Relaxed structures from a DFT study of Mg on Hf's site in a stack of amorphous HfO2 between TiN(001) electrodes with 5.2 more O per nm²

They can include metastable forms and reference structures, such as a clean host or a free molecule. Learned potentials proposed many of the starting structures, and made any amorphous part.

A periodic cell (Hf52MgN65O118Ti65), relaxed in r2SCAN:
301
Lattice="10.79 0 0 0 10.79 0 0.7237 -0.3621 28.615" pbc="T T T"
Ti 10.077 3.133 0.031
N 2.101 10.221 0.013
Ti 4.346 10.673 0.015
N 3.89 1.915 0.102
N 5.53 4.383 0.141
N 9.667 5.207 0.06
N 2.994 6.072 0.078
N 7.197 6.879 0.109
N 0.511 7.716 0.139
Ti 2.473 8.18 0.05
N 8.852 9.371 0.102
N 6.341 0.267 0.186
N 10.455 1.089 0.204
N 7.975 2.727 0.209
N 1.351 3.543 0.178
N 4.763 8.577 0.154
N 2.596 8.144 2.145
Ti 6.38 0.277 2.219
N 8.414 0.655 2.203
Ti 10.448 1.034 2.22
N 1.772 1.486 2.166
Ti 3.895 1.915 2.212
N 5.931 2.316 2.22
Ti 7.965 2.716 2.217
N 10.069 3.146 2.186
Ti 1.374 3.541 2.232
N 3.441 3.979 2.157
Ti 5.525 4.367 2.211
N 7.594 4.806 2.177
Ti 9.657 5.237 2.231
N 0.94 5.636 2.171
Ti 3.008 6.05 2.204
N 5.103 6.474 2.168
Ti 7.207 6.883 2.221
N 9.243 7.297 2.164
Ti 0.479 7.744 2.201
Ti 4.719 8.561 2.189
N 6.777 8.967 2.178
Ti 8.859 9.381 2.202
N 0.104 9.795 2.223
Ti 2.126 10.219 2.194
N 4.262 10.625 2.161
N 6.343 0.244 4.344
N 10.487 1.07 4.345
Ti 1.77 1.478 4.294
N 3.851 1.899 4.324
Ti 5.931 2.306 4.348
N 7.999 2.728 4.341
Ti 10.073 3.139 4.305
N 1.361 3.561 4.338
Ti 3.438 3.966 4.296
N 5.511 4.383 4.315
Ti 7.591 4.798 4.318
N 9.661 5.225 4.318
Ti 0.943 5.635 4.296
N 3.019 6.05 4.3
Ti 5.091 6.466 4.312
N 7.176 6.883 4.306
Ti 9.248 7.308 4.322
N 0.527 7.718 4.317
Ti 2.608 8.14 4.286
N 4.679 8.548 4.304
Ti 6.757 8.969 4.321
N 8.832 9.378 4.332
Ti 10.897 9.802 4.346
N 2.186 10.207 4.312
Ti 4.258 10.623 4.282
Ti 8.417 0.66 4.356
Ti 1.365 3.539 6.45
N 3.434 3.962 6.449
Ti 5.513 4.338 6.416
Ti 9.679 5.216 6.426
N 0.943 5.632 6.442
Ti 2.99 6.023 6.402
N 5.092 6.454 6.429
Ti 7.189 6.887 6.4
Ti 0.527 7.727 6.43
N 2.607 8.132 6.445
Ti 4.678 8.581 6.412
Ti 2.21 10.228 6.45
N 4.262 10.618 6.427
Ti 6.315 0.242 6.472
N 8.417 0.657 6.49
Ti 10.51 1.085 6.473
N 1.773 1.487 6.45
Ti 3.827 1.884 6.463
N 5.926 2.299 6.476
Ti 8.025 2.716 6.457
N 10.083 3.147 6.452
N 7.592 4.801 6.451
N 9.247 7.309 6.457
N 6.746 8.96 6.48
Ti 8.808 9.393 6.457
N 10.908 9.796 6.474
N 2.997 6.016 8.443
N 7.16 6.877 8.44
N 10.524 1.09 8.519
N 3.812 1.894 8.497
N 8.003 2.737 8.498
N 5.546 4.344 8.47
N 9.644 5.251 8.473
Ti 5.097 6.397 8.537
N 0.549 7.734 8.477
N 4.675 8.535 8.471
N 8.796 9.382 8.547
N 2.213 10.216 8.511
N 6.325 0.223 8.572
N 1.381 3.548 8.551
Ti 7.626 4.827 8.725
Ti 9.212 7.343 8.749
Ti 2.659 8.128 8.708
Ti 5.959 2.304 8.789
Ti 0.955 5.659 8.772
Ti 6.652 8.911 8.784
Ti 10.945 9.778 8.777
Ti 8.439 0.657 8.853
Ti 10.071 3.17 8.903
Ti 3.408 3.936 8.865
Ti 4.229 -0.076 9.042
Ti 1.73 1.481 8.968
O 5.039 6.069 10.341
O 5.778 2.424 10.544
O 0.738 5.757 10.515
O 9.135 7.356 10.539
O 2.92 7.997 10.499
O 11.044 9.837 10.518
O 8.628 0.851 10.579
O 9.968 3.467 10.583
O 3.671 3.757 10.631
O 7.622 4.896 10.568
O 6.384 8.547 10.633
O 4.133 0.261 10.729
O 1.752 1.392 10.78
Hf 5.774 4.346 11.357
Hf 9.688 5.349 11.638
Hf 4.609 7.598 11.64
Mg 1.457 7.311 11.704
Hf 8.025 8.563 11.947
Hf 3.583 1.982 12.037
Hf 0.801 -0.065 12.239
O 7.278 10.497 12.383
Hf 8.367 1.43 12.506
O 7.169 2.997 12.578
O 5.659 6.103 12.684
O 10.898 6.508 12.798
O 8.36 6.603 12.84
O 3.07 6.704 12.804
O 1.681 9.029 12.759
O 9.716 9.18 12.825
O 2.293 3.442 13.025
O 4.739 3.66 13.032
O 10.357 1.371 13.054
O 9.912 4.104 13.141
O 4.547 8.991 13.055
O 2.404 0.818 13.224
O 4.87 1.18 13.617
O 7.014 8.367 13.734
Hf 3.3 5.094 13.98
Hf 6.08 10.176 14.041
Hf 0.562 3.183 14.075
Hf 9.819 7.552 14.113
Hf 2.856 8.618 14.331
Hf 6.73 6.346 14.408
O 7.457 1.161 14.482
Hf 6.19 2.884 14.464
O 7.426 4.488 14.715
O 1.542 4.885 15.011
O 0.838 7.815 15.06
Hf 3.274 0.947 15.229
O 4.955 5.167 15.2
O 4.383 9.898 15.286
O 1.883 10.099 15.356
O 8.617 6.502 15.531
O 3.203 6.901 15.457
O 1.673 2.112 15.6
O 9.277 8.909 15.581
O 10.097 3.272 15.8
O 10.094 0.635 15.913
O 4.711 2.411 15.915
O 6.833 9.965 16.023
O 6.208 7.305 16.176
Hf 8.703 4.539 16.377
Hf 11.004 9.532 16.397
Hf 8.187 0.764 16.544
O 7.328 2.744 16.471
Hf 1.356 6.411 16.542
Hf 7.892 8.245 17.043
Hf 11.139 2.011 17.147
Hf 4.574 6.371 17.052
O 10.49 5.448 17.19
O 3.53 0.448 17.253
Hf 5.065 9.831 17.328
O 0.525 7.93 17.609
O 3.999 8.232 17.605
Hf 5.641 2.744 17.721
O 8.968 9.915 17.817
O 0.78 0.088 17.914
O 6.453 0.799 17.938
O 5.734 4.749 17.879
O 2.74 5.785 17.9
O 9.327 1.718 18.142
O 8.19 6.724 18.295
O 8.367 4.353 18.354
O 6.484 8.865 18.502
O 1.754 2.277 18.604
Hf 2.67 0.477 19.099
Hf 9.968 5.987 19.079
O 4.513 2.013 19.286
O 10.653 3.977 19.414
O 4.933 6.505 19.368
Hf 10.086 10.506 19.45
O 4.543 10.225 19.467
Hf 6.878 5.495 19.597
O 6.788 2.852 19.695
Hf 8.86 2.886 19.855
O 9.718 8.344 19.899
Hf 6.296 0.648 20.011
Hf 2.949 6.102 20.022
O 0.949 6.523 20.042
O 1.361 9.933 20.022
O 2.977 4.108 20.279
Hf 5.272 8.363 20.273
O 8.323 0.687 20.357
O 10.595 1.535 20.474
Hf 1.232 3.022 20.526
O 8.702 5.112 20.629
O 7.159 7.299 20.606
O 3.076 8.004 20.789
O 2.65 1.461 20.929
Hf 4.525 3.023 21.087
Hf 0.814 8.328 21.078
O 5.684 4.691 21.327
O 6.451 9.751 21.28
Hf 8.518 8.47 21.637
O 10.175 9.913 21.562
O 5.559 1.395 21.784
O 8.929 2.91 21.966
O 0.654 4.282 22.064
O 3.014 5.919 22.175
O 9.905 7.147 22.179
O 5.239 7.442 22.174
Hf 9.593 0.98 22.36
O 3.865 9.991 22.387
Hf 9.459 5.004 22.645
O 3.391 2.897 22.847
Hf 2.76 0.816 22.895
O 0.721 1.413 23.009
O 1.417 8.378 23.024
O 8.203 10.276 22.954
Hf 3.48 7.867 23.074
Hf 5.802 -0.213 23.185
Hf 5.881 5.642 23.158
O 7.75 5.979 23.206
Hf 2.013 4.791 23.516
O 6.348 3.742 24.17
O 10.92 5.735 24.191
O 4.263 0.983 24.341
O 6.883 1.078 24.349
O 9.277 3.906 24.409
O 3.909 4.626 24.447
O 6.619 9.165 24.447
O 9.447 1.207 24.521
O 1.848 -0.051 24.564
O 2.412 6.668 24.639
O 4.985 6.822 24.583
O 9.673 8.845 24.613
O 4.072 9.09 24.664
O 1.234 3.356 24.845
Hf 11.232 7.728 24.754
Hf 4.738 2.846 24.971
Hf 8.325 10.186 25.107
Hf 11.399 1.464 25.197
Hf 7.86 2.634 25.183
Hf 10.479 4.606 25.947
Hf 5.607 8.273 25.951
Hf 3.675 5.815 26.104
Hf 2.992 9.969 26.072
O 1.241 8.867 26.351
O 6.149 2.5 26.462
O 10.165 6.666 26.556
O 10.197 -0.19 26.72
O 8.051 1.035 26.728
O 2.262 1.061 26.732
O 4.006 3.769 26.731
O 8.454 4.191 26.717
O 1.683 5.254 26.744
O 7.526 8.822 26.727
O 10.643 2.678 26.792
O 5.699 6.255 26.795
O 3.6 7.839 26.81
O 4.974 10.15 26.786
Ti 11.341 9.569 28.008
Ti 6.691 1.922 28.127
Ti 9.105 0.413 28.207
Ti 10.004 6.877 28.36
Ti 8.28 4.418 28.503
Ti 7.542 8.611 28.541
Ti 2.452 1.147 28.57
Ti 4.177 3.575 28.555
Ti 1.673 5.241 28.576
Ti 5.884 6.117 28.588

A periodic cell (Hf52MgN65O118Ti65), relaxed in r2SCAN:
301
Lattice="10.79 0 0 0 10.79 0 0.7237 -0.3621 28.615" pbc="T T T"
Ti 10.059 3.124 0.032
N 2.087 10.216 0.024
Ti 4.327 10.665 0.02
N 3.871 1.907 0.109
N 5.511 4.373 0.144
N 9.648 5.197 0.065
N 2.977 6.065 0.087
N 7.178 6.871 0.112
N 0.495 7.708 0.147
Ti 2.459 8.172 0.054
N 8.834 9.364 0.105
N 6.322 0.261 0.187
N 10.439 1.084 0.212
N 7.957 2.719 0.211
N 1.334 3.534 0.187
N 4.744 8.569 0.165
Ti 6.361 0.271 2.223
N 8.395 0.649 2.208
Ti 10.428 1.028 2.23
N 1.754 1.478 2.18
Ti 3.876 1.908 2.223
N 5.91 2.31 2.231
Ti 7.943 2.709 2.22
N 10.049 3.139 2.193
Ti 1.357 3.534 2.241
N 3.422 3.973 2.168
Ti 5.504 4.359 2.218
N 7.573 4.798 2.184
Ti 9.638 5.229 2.234
N 0.921 5.629 2.175
Ti 2.988 6.042 2.211
N 5.083 6.466 2.177
Ti 7.187 6.877 2.223
N 9.224 7.29 2.168
Ti 0.459 7.736 2.205
N 2.576 8.137 2.155
Ti 4.699 8.556 2.197
N 6.757 8.96 2.179
Ti 8.839 9.374 2.203
N 0.086 9.787 2.234
Ti 2.107 10.213 2.204
N 4.242 10.618 2.17
N 6.32 0.236 4.35
Ti 1.751 1.471 4.315
N 3.83 1.894 4.333
N 7.976 2.72 4.343
Ti 10.051 3.131 4.317
N 1.341 3.555 4.346
Ti 3.417 3.965 4.309
N 5.488 4.379 4.326
Ti 7.568 4.795 4.328
N 9.64 5.218 4.318
Ti 0.922 5.63 4.293
N 2.997 6.044 4.316
Ti 5.069 6.461 4.323
N 7.153 6.878 4.309
Ti 9.223 7.302 4.324
N 0.506 7.709 4.327
Ti 2.588 8.131 4.3
N 4.658 8.54 4.318
Ti 6.733 8.959 4.317
N 8.809 9.37 4.335
N 2.165 10.198 4.322
Ti 4.236 10.613 4.294
Ti 8.395 0.65 4.358
N 10.466 1.062 4.351
Ti 5.907 2.302 4.357
Ti 10.88 9.79 4.358
Ti 5.481 4.345 6.426
Ti 9.673 5.213 6.423
N 0.921 5.627 6.438
Ti 2.953 6.017 6.434
N 5.068 6.451 6.446
Ti 7.164 6.89 6.404
Ti 0.503 7.695 6.448
Ti 4.663 8.565 6.427
N 4.24 10.609 6.443
Ti 6.292 0.226 6.481
N 8.39 0.649 6.488
Ti 10.484 1.071 6.461
N 1.752 1.485 6.478
Ti 3.815 1.884 6.468
N 5.899 2.296 6.491
Ti 7.982 2.703 6.455
N 10.06 3.138 6.463
Ti 1.349 3.565 6.454
N 3.412 3.963 6.468
N 7.568 4.796 6.459
N 9.223 7.3 6.452
N 2.583 8.118 6.463
N 6.722 8.954 6.469
Ti 8.78 9.386 6.467
N 10.886 9.779 6.489
Ti 2.191 10.207 6.462
N 7.13 6.871 8.432
N 10.503 1.065 8.528
N 3.803 1.899 8.5
N 7.959 2.732 8.482
N 5.525 4.349 8.504
N 9.638 5.239 8.46
N 2.963 6.007 8.485
N 0.511 7.687 8.513
N 4.647 8.525 8.517
N 8.774 9.385 8.538
N 2.189 10.207 8.506
N 6.294 0.221 8.577
N 1.351 3.574 8.566
Ti 5.108 6.413 8.571
Ti 7.611 4.797 8.692
Ti 9.172 7.321 8.741
Ti 2.622 8.08 8.714
Ti 5.899 2.295 8.807
Ti 10.058 3.132 8.8
Ti 10.911 9.791 8.762
Ti 8.386 0.656 8.854
Ti 1.751 1.508 8.858
Ti 3.381 3.988 8.876
Ti 6.646 8.906 8.879
Ti 0.831 5.65 8.992
Ti 4.21 10.671 9.017
O 5.114 6.152 10.386
O 9.955 3.382 10.498
O 9.027 7.314 10.482
O 2.728 7.927 10.515
O 0.293 9.686 10.527
O 8.499 0.916 10.558
O 5.654 2.404 10.594
O 3.678 3.869 10.65
O 7.643 4.842 10.555
O 4.124 0.189 10.717
O 1.881 1.508 10.69
O 0.458 5.834 10.746
O 6.431 8.554 10.656
Hf 5.821 4.36 11.376
Mg 0.815 7.842 11.459
Hf 4.387 7.561 11.682
Hf 3.737 2.02 11.929
Hf 9.523 4.886 11.869
Hf 8.046 8.352 12.012
Hf 1.122 0.056 12.052
Hf 8.578 1.445 12.519
O 7.222 3.067 12.519
O 7.614 10.312 12.502
O 9.949 8.373 12.672
O 1.759 9.11 12.699
O 5.444 6.008 12.786
O 10.34 0.665 12.918
O 8.287 6.314 12.882
O 9.816 3.23 13.005
O 2.325 3.546 13.024
O 3.002 6.807 12.975
O 4.605 9.003 13.006
O 4.794 3.582 13.055
O 2.594 0.919 13.177
O 10.717 5.495 13.469
O 5.049 1.116 13.554
O 6.981 8.224 13.75
Hf 3.473 5.094 13.905
Hf 6.18 10.134 13.992
Hf 0.69 3.622 14.197
Hf 9.863 7.213 14.255
Hf 2.895 8.644 14.315
O 7.584 1.171 14.435
Hf 6.303 2.783 14.401
Hf 6.624 6.317 14.497
O 7.38 4.463 14.766
O 0.897 7.769 14.962
Hf 3.334 0.987 15.174
O 1.88 5.005 15.179
O 4.915 5.321 15.308
O 4.453 9.907 15.277
O 1.927 10.178 15.268
O 1.716 2.209 15.512
O 9.337 8.759 15.522
O 8.46 6.463 15.633
O 3.285 7.246 15.748
O 10.119 0.711 15.833
O 4.774 2.441 15.847
O 10.189 3.45 15.876
O 6.924 9.977 15.974
O 6.178 7.425 16.259
Hf 11.032 9.603 16.253
Hf 8.658 4.551 16.446
Hf 8.243 0.776 16.523
O 7.393 2.721 16.48
Hf 1.474 6.565 16.634
Hf 11.204 2.044 17.093
Hf 7.938 8.24 17.059
O 3.59 0.466 17.212
O 10.485 5.679 17.201
Hf 4.616 6.433 17.183
Hf 5.144 9.863 17.302
O 0.791 8.188 17.546
Hf 5.655 2.749 17.686
O 9.071 9.925 17.703
O 0.833 0.135 17.827
O 6.442 0.795 17.883
O 5.819 4.753 17.858
O 2.793 5.809 17.979
O 4.202 8.274 18.012
O 9.397 1.712 18.122
O 8.163 6.694 18.316
O 8.418 4.332 18.4
O 6.625 8.998 18.542
O 1.777 2.304 18.59
Hf 2.706 0.498 19.054
Hf 9.951 5.954 19.13
O 4.515 2.068 19.242
O 10.679 3.982 19.416
O 4.96 6.404 19.447
Hf 10.155 10.51 19.373
O 4.579 10.303 19.476
Hf 6.887 5.456 19.634
O 6.834 2.795 19.654
O 9.747 8.359 19.813
Hf 8.893 2.844 19.857
Hf 6.34 0.624 19.972
O 0.951 6.536 20.01
O 1.392 9.953 19.967
Hf 2.952 6.09 20.072
Hf 5.264 8.364 20.159
O 8.368 0.624 20.306
O 2.979 4.099 20.324
O 10.622 1.522 20.461
Hf 1.247 3.012 20.533
O 7.162 7.282 20.586
O 8.69 5.058 20.664
O 3.057 8.008 20.797
O 2.682 1.456 20.918
Hf 0.838 8.348 21.041
Hf 4.53 2.984 21.086
O 5.707 4.628 21.343
O 6.447 9.717 21.26
Hf 8.52 8.498 21.547
O 10.217 9.902 21.517
O 5.598 1.371 21.751
O 8.938 2.856 21.964
O 0.649 4.277 22.066
O 9.86 7.134 22.107
O 5.224 7.419 22.136
O 3.007 5.915 22.199
Hf 9.622 0.944 22.345
O 3.873 9.98 22.391
Hf 9.442 4.996 22.652
Hf 2.771 0.802 22.895
O 3.425 2.858 22.871
O 8.223 10.244 22.923
O 0.739 1.412 22.999
O 1.402 8.358 23.005
Hf 5.82 -0.232 23.14
Hf 5.868 5.645 23.14
Hf 3.486 7.868 23.056
O 7.737 5.942 23.228
Hf 1.982 4.805 23.532
O 6.322 3.719 24.172
O 10.894 5.744 24.19
O 4.277 0.953 24.342
O 6.909 1.046 24.323
O 9.268 3.885 24.412
O 6.606 9.159 24.438
O 9.458 1.181 24.512
O 3.869 4.619 24.456
O 1.843 -0.056 24.566
O 2.395 6.668 24.65
O 4.975 6.809 24.579
O 9.676 8.839 24.617
O 4.045 9.066 24.673
O 1.215 3.358 24.846
Hf 11.24 7.733 24.754
Hf 4.704 2.837 24.954
Hf 8.318 10.172 25.092
Hf 11.394 1.461 25.192
Hf 7.838 2.613 25.166
Hf 5.594 8.265 25.939
Hf 10.456 4.6 25.951
Hf 3.658 5.809 26.107
Hf 2.984 9.964 26.075
O 6.127 2.468 26.449
O 1.234 8.866 26.361
O 10.15 6.659 26.564
O 10.186 -0.2 26.729
O 8.044 1.026 26.722
O 2.251 1.059 26.737
O 3.996 3.762 26.737
O 8.434 4.182 26.718
O 1.667 5.245 26.749
O 7.51 8.815 26.726
O 10.633 2.67 26.795
O 5.682 6.252 26.8
O 3.587 7.83 26.821
O 4.963 10.138 26.793
Ti 11.323 9.566 28.011
Ti 6.669 1.914 28.115
Ti 9.085 0.407 28.205
Ti 9.985 6.869 28.362
Ti 8.261 4.407 28.5
Ti 7.522 8.605 28.541
Ti 2.436 1.142 28.572
Ti 4.16 3.568 28.554
Ti 1.655 5.234 28.581
Ti 5.865 6.112 28.591

A periodic cell (Hf52MgN65O118Ti65), relaxed in r2SCAN:
301
Lattice="10.79 0 0 0 10.79 0 0.7237 -0.3621 28.615" pbc="T T T"
Ti 10.056 3.122 0.023
Ti 2.453 8.172 0.047
N 2.083 10.211 0.009
Ti 4.329 10.661 0.015
N 3.871 1.904 0.104
N 5.51 4.37 0.14
N 9.649 5.194 0.056
N 2.977 6.059 0.079
N 7.175 6.867 0.109
N 0.491 7.707 0.136
N 8.829 9.353 0.106
N 6.32 0.256 0.185
N 10.434 1.077 0.198
N 7.955 2.718 0.205
N 1.332 3.531 0.176
N 4.744 8.567 0.158
N 2.573 8.133 2.141
Ti 6.356 0.267 2.22
N 8.39 0.646 2.198
Ti 10.423 1.023 2.212
N 1.749 1.475 2.164
Ti 3.872 1.904 2.214
N 5.907 2.306 2.223
Ti 7.94 2.707 2.211
N 10.045 3.134 2.182
Ti 1.352 3.527 2.23
N 3.419 3.968 2.158
Ti 5.501 4.357 2.212
N 7.57 4.794 2.177
Ti 9.633 5.224 2.226
N 0.918 5.623 2.167
Ti 2.987 6.035 2.202
N 5.081 6.461 2.169
Ti 7.183 6.872 2.217
N 9.219 7.284 2.16
Ti 0.455 7.734 2.196
Ti 4.696 8.549 2.191
N 6.753 8.955 2.179
Ti 8.834 9.368 2.199
N 0.08 9.785 2.215
Ti 2.103 10.21 2.193
N 4.239 10.614 2.164
N 6.317 0.235 4.341
N 10.46 1.061 4.339
Ti 1.744 1.47 4.294
N 3.827 1.888 4.328
Ti 5.905 2.299 4.348
N 7.97 2.719 4.343
Ti 10.044 3.129 4.301
N 1.336 3.549 4.336
Ti 3.414 3.955 4.3
N 5.484 4.372 4.327
Ti 7.565 4.784 4.319
N 9.634 5.211 4.314
Ti 0.915 5.617 4.289
N 2.994 6.037 4.296
Ti 5.069 6.456 4.309
N 7.15 6.871 4.306
Ti 9.221 7.289 4.313
N 0.498 7.705 4.304
Ti 2.582 8.125 4.286
N 4.654 8.535 4.304
Ti 6.732 8.958 4.325
N 8.806 9.368 4.323
Ti 10.867 9.793 4.334
N 2.159 10.196 4.3
Ti 4.237 10.609 4.29
Ti 8.388 0.657 4.35
N 10.051 3.136 6.449
Ti 1.34 3.528 6.446
Ti 5.482 4.338 6.428
Ti 9.65 5.197 6.424
N 0.912 5.616 6.433
Ti 2.968 5.997 6.395
N 5.065 6.443 6.432
Ti 7.165 6.866 6.407
N 9.217 7.292 6.444
Ti 0.481 7.705 6.403
N 2.572 8.112 6.424
Ti 4.656 8.544 6.403
Ti 8.793 9.382 6.435
Ti 2.162 10.22 6.422
N 4.236 10.6 6.441
Ti 6.296 0.25 6.461
N 8.388 0.653 6.483
Ti 10.472 1.082 6.473
N 1.748 1.479 6.452
Ti 3.813 1.888 6.461
N 5.892 2.297 6.484
Ti 7.974 2.711 6.475
N 3.409 3.95 6.46
N 7.559 4.788 6.457
N 6.723 8.95 6.477
N 10.873 9.787 6.455
N 2.965 5.998 8.437
N 7.146 6.865 8.432
N 10.498 1.094 8.504
N 3.794 1.861 8.522
N 7.95 2.736 8.507
N 9.619 5.227 8.468
N 0.495 7.717 8.455
N 4.642 8.494 8.485
N 8.775 9.375 8.535
N 2.163 10.195 8.459
N 6.305 0.223 8.552
N 1.354 3.534 8.552
N 5.508 4.357 8.559
Ti 5.07 6.423 8.595
Ti 2.532 8.091 8.613
Ti 7.588 4.798 8.736
Ti 6.727 8.927 8.715
Ti 8.385 0.68 8.839
Ti 0.909 5.628 8.787
Ti 9.208 7.312 8.761
Ti 10.889 9.799 8.776
Ti 1.778 1.468 8.917
Ti 5.841 2.263 8.916
Ti 10.057 3.147 8.901
Ti 3.378 3.983 8.875
Ti 4.22 10.556 8.864
O 5.003 6.355 10.413
O 2.665 7.999 10.404
O 8.552 0.91 10.55
O 0.697 5.728 10.524
O 9.14 7.319 10.54
O 11 9.944 10.504
O 9.94 3.433 10.583
O 3.639 3.956 10.647
O 7.591 4.903 10.57
O 6.499 8.656 10.565
O 4.216 10.258 10.58
O 1.968 1.379 10.741
O 5.51 2.348 10.659
Hf 4.5 8.248 11.234
Hf 5.725 4.543 11.382
Hf 9.678 5.297 11.687
Mg 1.46 7.258 11.771
Hf 8.059 8.532 11.975
Hf 3.61 2.204 12.099
Hf 0.943 0.025 12.183
O 7.393 10.498 12.416
Hf 8.434 1.48 12.5
O 7.166 3.006 12.552
O 5.717 5.985 12.749
O 1.75 9.086 12.704
O 3.126 6.853 12.83
O 9.756 9.061 12.822
O 10.927 6.392 12.857
O 8.388 6.567 12.862
O 10.42 1.32 12.998
O 2.318 3.563 12.99
O 4.633 9.042 13.023
O 4.742 3.698 13.071
O 9.893 3.984 13.142
O 2.492 0.926 13.208
O 4.934 1.209 13.617
O 7.056 8.37 13.76
Hf 3.393 5.24 13.961
Hf 6.163 10.209 14.045
Hf 0.651 3.309 14.143
Hf 9.862 7.524 14.138
Hf 2.941 8.614 14.266
Hf 6.25 2.904 14.445
Hf 6.75 6.363 14.411
O 7.524 1.198 14.479
O 7.473 4.503 14.746
O 1.61 4.958 15.007
O 0.9 7.836 15.02
Hf 3.343 0.957 15.213
O 4.995 5.216 15.242
O 4.449 9.895 15.275
O 1.949 10.137 15.274
O 3.268 6.96 15.485
O 1.726 2.142 15.585
O 8.635 6.524 15.563
O 9.35 8.905 15.598
O 10.142 0.688 15.899
O 4.769 2.428 15.911
O 10.182 3.364 15.854
O 6.901 9.987 16.02
O 6.238 7.358 16.204
Hf 11.091 9.59 16.331
Hf 8.732 4.582 16.408
Hf 8.24 0.784 16.547
O 7.392 2.758 16.49
Hf 1.419 6.495 16.573
Hf 7.946 8.254 17.046
Hf 4.634 6.386 17.073
O 3.582 0.447 17.239
Hf 11.194 2.044 17.154
O 10.527 5.566 17.222
Hf 5.119 9.828 17.317
O 0.729 8.074 17.582
Hf 5.687 2.75 17.708
O 4.062 8.241 17.681
O 9.006 9.94 17.811
O 0.838 0.12 17.891
O 6.488 0.807 17.927
O 5.796 4.756 17.88
O 2.795 5.79 17.906
O 9.388 1.722 18.151
O 8.21 6.715 18.301
O 8.421 4.354 18.38
O 6.545 8.898 18.52
O 1.804 2.295 18.612
Hf 2.719 0.485 19.083
Hf 9.979 5.969 19.126
O 4.549 2.023 19.274
O 10.692 3.972 19.42
O 4.976 6.487 19.384
Hf 10.137 10.515 19.422
O 4.582 10.24 19.468
Hf 6.905 5.482 19.607
O 6.828 2.848 19.696
Hf 8.896 2.874 19.864
O 9.769 8.33 19.867
Hf 6.338 0.642 19.992
Hf 2.983 6.097 20.017
O 0.985 6.523 20.021
O 1.403 9.948 20.01
Hf 5.301 8.366 20.248
O 3.007 4.107 20.298
O 8.364 0.68 20.352
O 10.633 1.53 20.477
Hf 1.267 3.015 20.539
O 7.194 7.292 20.606
O 8.718 5.087 20.654
O 3.102 8.003 20.779
O 2.697 1.46 20.93
Hf 0.857 8.334 21.049
Hf 4.557 3.009 21.083
O 5.71 4.679 21.332
O 6.486 9.742 21.267
O 10.209 9.905 21.54
Hf 8.554 8.471 21.609
O 5.603 1.389 21.771
O 8.958 2.89 21.976
O 0.672 4.283 22.066
O 3.031 5.923 22.176
O 9.921 7.133 22.159
O 5.263 7.437 22.163
Hf 9.624 0.964 22.354
O 3.907 9.978 22.387
Hf 9.471 4.991 22.655
Hf 2.795 0.801 22.892
O 3.436 2.877 22.864
O 8.227 10.259 22.945
O 0.753 1.422 22.999
O 1.435 8.377 23.008
Hf 3.504 7.864 23.064
Hf 5.849 -0.212 23.153
Hf 5.897 5.642 23.153
O 7.767 5.961 23.224
Hf 2.022 4.803 23.514
O 6.355 3.729 24.169
O 10.92 5.734 24.194
O 4.298 0.965 24.332
O 6.923 1.065 24.336
O 9.292 3.887 24.415
O 3.913 4.629 24.445
O 9.474 1.188 24.52
O 6.614 9.171 24.451
O 1.861 -0.049 24.558
O 2.414 6.661 24.636
O 4.99 6.819 24.577
O 9.673 8.829 24.603
Hf 11.243 7.728 24.729
O 4.045 9.067 24.678
O 1.252 3.365 24.846
Hf 4.733 2.842 24.951
Hf 8.336 10.177 25.107
Hf 11.419 1.48 25.178
Hf 7.866 2.623 25.182
Hf 5.597 8.269 25.942
Hf 10.477 4.608 25.952
Hf 3.668 5.807 26.103
Hf 2.979 9.958 26.077
O 1.23 8.859 26.344
O 6.141 2.481 26.453
O 10.151 6.66 26.559
O 10.165 -0.23 26.729
O 8.047 1.024 26.726
O 2.249 1.058 26.73
O 3.997 3.757 26.726
O 8.441 4.189 26.714
O 1.675 5.25 26.745
O 7.516 8.811 26.728
O 10.635 2.671 26.783
O 5.686 6.248 26.796
O 3.589 7.825 26.816
O 4.961 10.141 26.79
Ti 11.317 9.552 28.002
Ti 6.671 1.912 28.118
Ti 9.082 0.396 28.21
Ti 9.983 6.866 28.357
Ti 4.157 3.562 28.545
Ti 8.26 4.408 28.496
Ti 7.522 8.598 28.539
Ti 2.433 1.136 28.566
Ti 1.657 5.23 28.577
Ti 5.861 6.106 28.589
